Relaxed structures from a DFT study of W on Al's site in Al (Fm-3m)

They can include metastable forms and reference structures, such as a clean host or a free molecule. Learned potentials proposed many of the starting structures, and made any amorphous part.

A periodic cell (Al215W), relaxed in r2SCAN:
216
Lattice="0 11.9864 11.9864 11.9864 0 11.9864 11.9864 11.9864 0" pbc="T T T"
W 0 0 0
Al 1.961 1.961 0
Al 3.994 3.994 0
Al 5.993 5.993 0
Al 7.992 7.992 0
Al 10.025 10.025 0
Al 1.961 0 1.961
Al 0 1.961 1.961
Al 5.991 3.996 2.001
Al 3.996 5.991 2.001
Al 7.991 5.995 2.001
Al 5.995 7.991 2.001
Al 11.986 10.025 1.961
Al 10.025 11.986 1.961
Al 3.994 0 3.994
Al 5.991 2.001 3.996
Al 0 3.994 3.994
Al 3.983 3.983 3.983
Al 7.989 3.997 3.997
Al 2.001 5.991 3.996
Al 5.993 5.993 3.996
Al 9.986 5.995 3.996
Al 3.997 7.989 3.997
Al 8.004 8.004 3.983
Al 11.986 7.992 3.994
Al 5.995 9.986 3.996
Al 10.007 10.007 3.979
Al 13.966 10.007 3.979
Al 7.992 11.986 3.994
Al 11.986 11.986 4.037
Al 10.007 13.966 3.979
Al 13.966 13.966 3.979
Al 5.993 0 5.993
Al 3.996 2.001 5.991
Al 7.991 2.001 5.995
Al 2.001 3.996 5.991
Al 5.993 3.996 5.993
Al 9.986 3.996 5.995
Al 0 5.993 5.993
Al 3.996 5.993 5.993
Al 7.99 5.993 5.993
Al 11.986 5.993 5.993
Al 2.001 7.991 5.995
Al 5.993 7.99 5.993
Al 9.986 7.991 5.991
Al 3.996 9.986 5.995
Al 7.991 9.986 5.991
Al 11.986 9.986 6.007
Al 5.993 11.986 5.993
Al 9.986 11.986 6.007
Al 13.986 11.986 6.007
Al 11.986 13.986 6.007
Al 7.992 0 7.992
Al 5.995 2.001 7.991
Al 3.997 3.997 7.989
Al 8.004 3.983 8.004
Al 11.986 3.994 7.992
Al 2.001 5.995 7.991
Al 5.993 5.993 7.99
Al 9.986 5.991 7.991
Al 0 7.992 7.992
Al 3.983 8.004 8.004
Al 7.989 7.989 7.989
Al 11.986 7.988 7.988
Al 5.991 9.986 7.991
Al 9.986 9.986 7.99
Al 13.987 9.986 7.99
Al 3.994 11.986 7.992
Al 7.988 11.986 7.988
Al 11.986 11.986 8
Al 15.985 11.986 7.988
Al 9.986 13.987 7.99
Al 13.987 13.987 7.99
Al 11.986 15.985 7.988
Al 10.025 0 10.025
Al 11.986 1.961 10.025
Al 5.995 3.996 9.986
Al 10.007 3.979 10.007
Al 13.966 3.979 10.007
Al 3.996 5.995 9.986
Al 7.991 5.991 9.986
Al 11.986 6.007 9.986
Al 5.991 7.991 9.986
Al 9.986 7.99 9.986
Al 13.987 7.99 9.986
Al 0 10.025 10.025
Al 3.979 10.007 10.007
Al 7.99 9.986 9.986
Al 11.986 9.989 9.989
Al 15.983 9.986 9.986
Al 19.994 10.007 10.007
Al 1.961 11.986 10.025
Al 6.007 11.986 9.986
Al 9.989 11.986 9.989
Al 13.984 11.986 9.989
Al 17.966 11.986 9.986
Al 3.979 13.966 10.007
Al 7.99 13.987 9.986
Al 11.986 13.984 9.989
Al 15.983 13.987 9.986
Al 19.994 13.966 10.007
Al 9.986 15.983 9.986
Al 13.987 15.983 9.986
Al 11.986 17.966 9.986
Al 10.007 19.994 10.007
Al 13.966 19.994 10.007
Al 10.025 1.961 11.986
Al 7.992 3.994 11.986
Al 11.986 4.037 11.986
Al 5.993 5.993 11.986
Al 9.986 6.007 11.986
Al 13.986 6.007 11.986
Al 3.994 7.992 11.986
Al 7.988 7.988 11.986
Al 11.986 8 11.986
Al 15.985 7.988 11.986
Al 1.961 10.025 11.986
Al 6.007 9.986 11.986
Al 9.989 9.989 11.986
Al 13.984 9.989 11.986
Al 17.966 9.986 11.986
Al 4.037 11.986 11.986
Al 8 11.986 11.986
Al 11.986 11.986 11.986
Al 15.973 11.986 11.986
Al 19.936 11.986 11.986
Al 6.007 13.986 11.986
Al 9.989 13.984 11.986
Al 13.984 13.984 11.986
Al 17.966 13.986 11.986
Al 7.988 15.985 11.986
Al 11.986 15.973 11.986
Al 15.985 15.985 11.986
Al 9.986 17.966 11.986
Al 13.986 17.966 11.986
Al 11.986 19.936 11.986
Al 10.007 3.979 13.966
Al 13.966 3.979 13.966
Al 11.986 6.007 13.986
Al 9.986 7.99 13.987
Al 13.987 7.99 13.987
Al 3.979 10.007 13.966
Al 7.99 9.986 13.987
Al 11.986 9.989 13.984
Al 15.983 9.986 13.987
Al 19.994 10.007 13.966
Al 6.007 11.986 13.986
Al 9.989 11.986 13.984
Al 13.984 11.986 13.984
Al 17.966 11.986 13.986
Al 3.979 13.966 13.966
Al 7.99 13.987 13.987
Al 11.986 13.984 13.984
Al 15.983 13.987 13.987
Al 19.994 13.966 13.966
Al 9.986 15.983 13.987
Al 13.987 15.983 13.987
Al 17.982 15.982 13.987
Al 11.986 17.966 13.986
Al 15.982 17.982 13.987
Al 19.977 17.978 13.987
Al 10.007 19.994 13.966
Al 13.966 19.994 13.966
Al 17.978 19.977 13.987
Al 11.986 7.988 15.985
Al 9.986 9.986 15.983
Al 13.987 9.986 15.983
Al 7.988 11.986 15.985
Al 11.986 11.986 15.973
Al 15.985 11.986 15.985
Al 9.986 13.987 15.983
Al 13.987 13.987 15.983
Al 17.982 13.987 15.982
Al 11.986 15.985 15.985
Al 15.984 15.984 15.984
Al 19.99 15.969 15.969
Al 13.987 17.982 15.982
Al 17.98 17.98 15.983
Al 21.972 17.978 15.982
Al 15.969 19.99 15.969
Al 19.975 19.975 15.984
Al 17.978 21.972 15.982
Al 11.986 9.986 17.966
Al 9.986 11.986 17.966
Al 13.986 11.986 17.966
Al 11.986 13.986 17.966
Al 15.982 13.987 17.982
Al 19.977 13.987 17.978
Al 13.987 15.982 17.982
Al 17.98 15.983 17.98
Al 21.972 15.982 17.978
Al 15.983 17.98 17.98
Al 19.977 17.98 17.98
Al 13.987 19.977 17.978
Al 17.98 19.977 17.98
Al 21.972 19.977 17.982
Al 15.982 21.972 17.978
Al 19.977 21.972 17.982
Al 11.986 11.986 19.936
Al 10.007 10.007 19.994
Al 13.966 10.007 19.994
Al 10.007 13.966 19.994
Al 13.966 13.966 19.994
Al 17.978 13.987 19.977
Al 15.969 15.969 19.99
Al 19.975 15.984 19.975
Al 13.987 17.978 19.977
Al 17.98 17.98 19.977
Al 21.972 17.982 19.977
Al 15.984 19.975 19.975
Al 19.99 19.99 19.99
Al 17.982 21.972 19.977
Al 17.978 15.982 21.972
Al 15.982 17.978 21.972
Al 19.977 17.982 21.972
Al 17.982 19.977 21.972
